Relaxed surfaces of Mn8TaNb3Sn4 (Pm-3m)

Miller indices refer to the conventional cell with roughly a = 6.1 Å. A slab's termination, or an adsorbate's site, needn't be the most stable one. Unless it was free, the lattice is the bulk crystal's, which may come from another functional.

A (110) slab (24 Mn, 9 Nb, 12 Sn and 3 Ta atoms, net moment 24.1 μB), relaxed in PBEsol with the first 16 atoms held:
48
Lattice="6.1031 0 0 0 8.631 0 0 0 25.6909" pbc="T T F"
Mn 1.524 0 11.77
Mn 4.579 0 11.77
Sn 0 2.158 11.768
Nb 3.052 2.158 11.768
Mn 1.524 4.316 11.766
Mn 4.579 4.316 11.766
Sn 0 6.473 11.768
Nb 3.052 6.473 11.768
Ta 0 0 13.925
Sn 3.052 0 13.925
Mn 1.524 2.156 13.925
Mn 4.579 2.156 13.925
Nb 0 4.316 13.925
Sn 3.052 4.316 13.925
Mn 1.524 6.475 13.925
Mn 4.579 6.475 13.925
Sn 0 2.152 7.186
Sn 0 6.479 7.186
Mn 1.583 0 7.525
Mn 4.52 0 7.525
Nb 3.052 2.168 7.492
Mn 1.552 4.316 7.542
Mn 4.551 4.316 7.542
Nb 3.052 6.463 7.492
Mn 1.519 2.161 9.523
Mn 4.584 2.161 9.523
Mn 1.519 6.47 9.523
Mn 4.584 6.47 9.523
Nb 0 0 9.616
Ta 0 4.316 9.626
Sn 3.052 0 9.682
Sn 3.052 4.316 9.68
Sn 0 2.157 16.013
Sn 0 6.474 16.013
Nb 3.052 2.157 16.078
Nb 3.052 6.474 16.078
Mn 1.526 0 16.161
Mn 4.577 0 16.161
Mn 1.531 4.316 16.161
Mn 4.573 4.316 16.161
Nb 0 0 18.2
Mn 1.469 2.159 18.177
Mn 4.634 2.159 18.177
Ta 0 4.316 18.175
Mn 1.469 6.472 18.177
Mn 4.634 6.472 18.177
Sn 3.052 0 18.484
Sn 3.052 4.316 18.49

A (100) slab (16 Mn, 6 Nb, 8 Sn and 2 Ta atoms, net moment 18 μB), relaxed in PBEsol with the first 16 atoms held:
32
Lattice="6.1031 0 0 0 6.1031 0 0 0 25.5789" pbc="T T F"
Ta 0 0 10.502
Sn 3.052 0 10.502
Sn 0 3.052 10.502
Nb 3.052 3.052 10.502
Mn 1.524 1.524 12.026
Mn 4.579 1.524 12.026
Mn 1.524 4.579 12.026
Mn 4.579 4.579 12.026
Sn 0 0 13.553
Nb 3.052 0 13.553
Nb 0 3.052 13.553
Sn 3.052 3.052 13.553
Mn 1.524 1.524 15.08
Mn 4.579 1.524 15.08
Mn 1.524 4.579 15.08
Mn 4.579 4.579 15.08
Sn 0 0 7.296
Sn 3.052 3.052 7.311
Nb 3.052 0 7.568
Nb 0 3.052 7.568
Mn 1.521 1.521 8.927
Mn 4.582 1.521 8.927
Mn 1.521 4.582 8.927
Mn 4.582 4.582 8.927
Ta 0 0 16.589
Sn 3.052 0 16.63
Sn 0 3.052 16.63
Nb 3.052 3.052 16.587
Mn 1.519 1.519 18.294
Mn 4.584 1.519 18.294
Mn 1.519 4.584 18.294
Mn 4.584 4.584 18.294

A (210) slab (32 Mn, 12 Nb, 16 Sn and 4 Ta atoms, net moment 40.5 μB), relaxed in PBEsol with the first 24 atoms held:
64
Lattice="6.1031 0 0 0 13.6469 0 0 0 26.4992" pbc="T T F"
Mn 1.524 6.14 11.545
Mn 4.579 6.14 11.545
Mn 1.524 12.963 11.543
Mn 4.579 12.963 11.543
Nb 0 1.365 12.226
Sn 3.052 1.365 12.226
Sn 0 8.188 12.226
Nb 3.052 8.188 12.226
Mn 1.524 3.414 12.909
Mn 4.579 3.414 12.909
Mn 1.524 10.236 12.906
Mn 4.579 10.236 12.906
Ta 0 5.459 13.59
Sn 3.052 5.459 13.59
Sn 0 12.282 13.59
Nb 3.052 12.282 13.59
Mn 1.524 0.682 14.275
Mn 4.579 0.682 14.275
Mn 1.524 7.504 14.272
Mn 4.579 7.504 14.272
Sn 0 2.729 14.955
Nb 3.052 2.729 14.955
Nb 0 9.553 14.955
Sn 3.052 9.553 14.955
Mn 1.58 0.462 7.42
Mn 4.523 0.462 7.42
Sn 3.052 2.718 7.938
Ta 0 2.587 8.243
Mn 1.53 11.453 8.666
Mn 4.573 11.453 8.666
Mn 1.448 4.695 8.844
Mn 4.655 4.695 8.844
Sn 3.052 6.83 9.328
Nb 0 6.744 9.547
Sn 0 13.554 9.507
Nb 3.052 13.602 9.541
Mn 1.509 2.027 10.127
Mn 4.594 2.027 10.127
Mn 1.419 8.857 10.074
Mn 4.685 8.857 10.074
Sn 3.052 10.883 10.838
Sn 0 4.067 10.929
Nb 3.052 4.077 10.875
Ta 0 10.93 10.893
Mn 1.493 4.778 15.677
Mn 4.61 4.778 15.677
Mn 1.524 11.596 15.715
Mn 4.579 11.596 15.715
Sn 3.052 0.034 16.243
Nb 3.052 6.811 16.263
Ta 0 13.643 16.312
Sn 0 6.826 16.474
Mn 1.529 2.099 17.017
Mn 4.574 2.099 17.017
Mn 1.588 8.931 17.015
Mn 4.515 8.931 17.015
Nb 0 3.993 17.622
Nb 3.052 10.993 17.663
Sn 3.052 4.264 17.783
Sn 0 10.941 17.906
Mn 1.644 13.072 18.361
Mn 4.459 13.072 18.361
Nb 3.052 1.581 18.851
Sn 0 1.437 19.166

A (310) slab (48 Mn, 18 Nb, 24 Sn and 6 Ta atoms, net moment 59 μB), relaxed in PBEsol with the first 40 atoms held:
96
Lattice="6.1031 0 0 0 19.2996 0 0 0 28.4088" pbc="T T F"
Mn 1.524 0.966 12.273
Mn 4.579 0.966 12.273
Nb 0 5.79 12.275
Sn 3.052 5.79 12.275
Mn 1.524 10.614 12.277
Mn 4.579 10.614 12.277
Ta 0 15.44 12.275
Sn 3.052 15.44 12.275
Sn 0 2.895 13.24
Nb 3.052 2.895 13.24
Mn 1.524 7.722 13.241
Mn 4.579 7.722 13.241
Sn 0 12.545 13.24
Nb 3.052 12.545 13.24
Mn 1.524 17.368 13.239
Mn 4.579 17.368 13.239
Nb 0 0 14.205
Sn 3.052 0 14.205
Mn 1.524 4.824 14.207
Mn 4.579 4.824 14.207
Ta 0 9.65 14.205
Sn 3.052 9.65 14.205
Mn 1.524 14.476 14.203
Mn 4.579 14.476 14.203
Mn 1.524 1.932 15.171
Mn 4.579 1.932 15.171
Sn 0 6.755 15.17
Nb 3.052 6.755 15.17
Mn 1.524 11.578 15.169
Mn 4.579 11.578 15.169
Sn 0 16.405 15.17
Nb 3.052 16.405 15.17
Ta 0 3.86 16.135
Sn 3.052 3.86 16.135
Mn 1.524 8.686 16.133
Mn 4.579 8.686 16.133
Nb 0 13.51 16.135
Sn 3.052 13.51 16.135
Mn 1.524 18.334 16.137
Mn 4.579 18.334 16.137
Sn 0 0.835 7.356
Nb 3.052 0.674 7.642
Sn 3.052 17.167 8.31
Mn 1.637 2.757 8.405
Mn 4.466 2.757 8.405
Nb 0 17.351 8.531
Sn 0 4.817 9.172
Sn 0 14.408 9.216
Nb 3.052 4.724 9.403
Mn 1.533 19.197 9.376
Mn 4.57 19.197 9.376
Nb 3.052 14.437 9.502
Sn 3.052 11.517 10.236
Mn 1.591 6.707 10.321
Mn 4.512 6.707 10.321
Mn 1.512 16.343 10.314
Mn 4.591 16.343 10.314
Ta 0 1.903 10.356
Sn 3.052 1.854 10.412
Nb 0 11.698 10.447
Mn 1.529 3.861 11.232
Mn 4.574 3.861 11.232
Sn 0 8.719 11.17
Mn 1.518 13.495 11.276
Mn 4.585 13.495 11.276
Sn 0 18.315 11.347
Nb 3.052 18.288 11.344
Nb 3.052 8.714 11.355
Sn 0 10.652 17.037
Sn 0 0.992 17.124
Nb 3.052 0.977 17.083
Nb 3.052 10.635 17.09
Mn 1.535 15.47 17.095
Mn 4.568 15.47 17.095
Mn 1.434 5.78 17.199
Mn 4.669 5.78 17.199
Nb 0 7.805 18.02
Ta 0 17.412 18.039
Mn 1.509 12.564 18.114
Mn 4.594 12.564 18.114
Sn 3.052 17.42 18.084
Mn 1.534 2.975 18.222
Mn 4.569 2.975 18.222
Sn 3.052 7.691 18.23
Mn 1.444 9.733 19.015
Mn 4.659 9.733 19.015
Nb 3.052 14.538 18.982
Sn 0 14.585 19.014
Mn 1.526 0.09 19.195
Mn 4.577 0.09 19.195
Ta 0 11.748 19.899
Sn 3.052 11.57 20.18
Mn 1.521 16.542 20.151
Mn 4.582 16.542 20.151
Mn 1.576 13.729 21.004
Mn 4.527 13.729 21.004
